Relaxed point defects in YNbSi (P4/nmm)

Each is one defect in a periodic cell, named by the atoms that it adds and removes. Nearby atoms may have rearranged, and its site needn't be the most stable one. Unless it was free, the lattice is the bulk crystal's, which may come from another functional.

One Y vacancy (Nb16Si16Y15, net moment 3.4 μB), relaxed in PBEsol:
47
Lattice="0 -7.9177 7.731 -7.9177 0 7.731 -15.8354 -15.8354 15.4619" pbc="T T T"
Si -1.001 -1.001 1.857
Y -4.975 -4.975 4.994
Y -0.981 -4.957 5.032
Y -4.957 -0.981 5.032
Nb -4.937 -6.928 7.761
Nb -6.928 -4.937 7.761
Si -8.909 -8.909 9.596
Si -4.947 -8.909 9.596
Si -8.909 -4.947 9.596
Si -4.947 -4.947 9.596
Y -6.928 -6.928 10.488
Y -8.881 -12.893 12.725
Y -12.893 -8.881 12.725
Y -12.875 -12.875 12.763
Y -8.899 -8.899 12.763
Si -10.887 -10.887 13.591
Si -6.928 -10.897 13.621
Si -10.897 -6.928 13.621
Nb -12.862 -14.846 15.5
Nb -8.919 -14.846 15.492
Nb -14.846 -12.862 15.5
Nb -10.883 -12.855 15.461
Nb -12.855 -10.883 15.461
Nb -8.919 -10.891 15.461
Nb -14.846 -8.919 15.492
Nb -10.891 -8.919 15.461
Si -12.855 -16.837 17.319
Si -16.837 -12.855 17.319
Si -12.855 -12.855 17.319
Y -10.872 -14.846 18.186
Y -14.846 -10.872 18.186
Y -10.887 -10.887 18.203
Y -16.799 -16.799 20.456
Si -18.805 -18.805 21.322
Si -14.846 -18.795 21.352
Si -18.795 -14.846 21.352
Si -14.846 -14.846 21.439
Nb -16.829 -22.763 23.231
Nb -18.809 -20.773 23.192
Nb -20.773 -18.809 23.192
Nb -16.836 -18.801 23.192
Nb -22.763 -16.829 23.231
Nb -18.801 -16.836 23.192
Y -18.82 -22.763 25.917
Y -22.763 -18.82 25.917
Y -18.805 -18.805 25.934
Si -22.763 -22.763 29.135

One Nb vacancy (Nb15Si16Y16, net moment 4.8 μB), relaxed in PBEsol:
47
Lattice="0 -7.9177 7.731 -7.9177 0 7.731 -15.8354 -15.8354 15.4619" pbc="T T T"
Si -0.968 -0.983 1.83
Y -4.949 -4.94 4.982
Y -1.017 -4.937 5
Y -4.949 -0.934 5.08
Nb -4.949 -6.928 7.731
Nb -1.013 -6.928 7.717
Nb -6.919 -4.957 7.731
Nb -2.978 -4.957 7.731
Nb -4.949 -2.993 7.745
Si -8.929 -8.9 9.561
Si -4.949 -8.892 9.596
Si -8.929 -4.956 9.561
Si -4.949 -4.964 9.596
Y -6.937 -6.928 10.48
Y -8.88 -12.855 12.731
Y -12.866 -8.916 12.713
Y -8.935 -8.919 12.731
Y -12.866 -12.922 12.811
Si -10.894 -10.909 13.632
Si -6.921 -10.865 13.632
Si -10.903 -6.928 13.597
Si -7.018 -6.928 13.581
Nb -8.884 -14.846 15.448
Nb -14.796 -12.916 15.462
Nb -10.937 -12.916 15.462
Nb -12.866 -10.863 15.476
Nb -8.907 -10.887 15.462
Nb -14.837 -8.899 15.462
Nb -10.896 -8.899 15.462
Si -12.866 -16.915 17.343
Si -16.803 -12.873 17.292
Si -12.866 -12.776 17.343
Y -14.79 -14.846 18.113
Y -10.943 -14.846 18.113
Y -14.857 -10.859 18.192
Y -10.875 -10.859 18.192
Y -16.797 -16.837 20.462
Si -18.714 -14.846 21.312
Si -14.83 -14.846 21.328
Si -18.812 -18.783 21.363
Si -14.839 -18.826 21.363
Nb -16.825 -18.805 23.193
Nb -22.714 -16.775 23.193
Nb -18.854 -16.775 23.193
Y -18.796 -22.763 25.942
Y -22.775 -18.832 25.923
Y -18.793 -18.832 25.923

One Si vacancy (Nb16Si15Y16, net moment 6.5 μB), relaxed in PBEsol:
47
Lattice="0 -7.9177 7.731 -7.9177 0 7.731 -15.8354 -15.8354 15.4619" pbc="T T T"
Si -0.994 -0.994 1.836
Y -4.94 -4.94 5.006
Y -0.995 -4.944 4.987
Y -4.944 -0.995 4.987
Nb -4.961 -6.928 7.738
Nb -0.986 -6.928 7.717
Nb -6.928 -4.961 7.738
Nb -2.977 -4.953 7.725
Nb -4.953 -2.977 7.725
Nb -6.928 -0.986 7.717
Si -8.899 -8.899 9.576
Si -4.957 -8.899 9.576
Si -8.899 -4.957 9.576
Si -4.957 -4.957 9.576
Y -6.928 -6.928 10.454
Y -12.861 -12.861 12.718
Y -8.916 -12.858 12.737
Y -12.858 -8.916 12.737
Y -8.912 -8.912 12.718
Si -10.887 -10.887 13.61
Si -6.928 -10.912 13.6
Si -10.912 -6.928 13.6
Nb -12.87 -14.846 15.448
Nb -14.846 -12.87 15.448
Nb -8.895 -14.846 15.469
Nb -10.878 -12.871 15.456
Nb -12.871 -10.878 15.456
Nb -8.903 -10.895 15.456
Nb -14.846 -8.895 15.469
Nb -10.895 -8.903 15.456
Si -12.862 -16.829 17.298
Si -16.829 -12.862 17.298
Si -12.862 -12.862 17.298
Y -14.846 -14.846 18.134
Y -10.905 -14.846 18.195
Y -14.846 -10.905 18.195
Y -10.887 -10.887 18.198
Y -16.833 -16.833 20.468
Si -18.805 -18.805 21.341
Si -14.846 -18.779 21.331
Si -18.779 -14.846 21.331
Nb -16.82 -18.796 23.187
Nb -18.796 -16.82 23.187
Y -18.786 -22.763 25.926
Y -22.763 -18.786 25.926
Y -18.805 -18.805 25.929
Si -22.763 -22.763 29.041
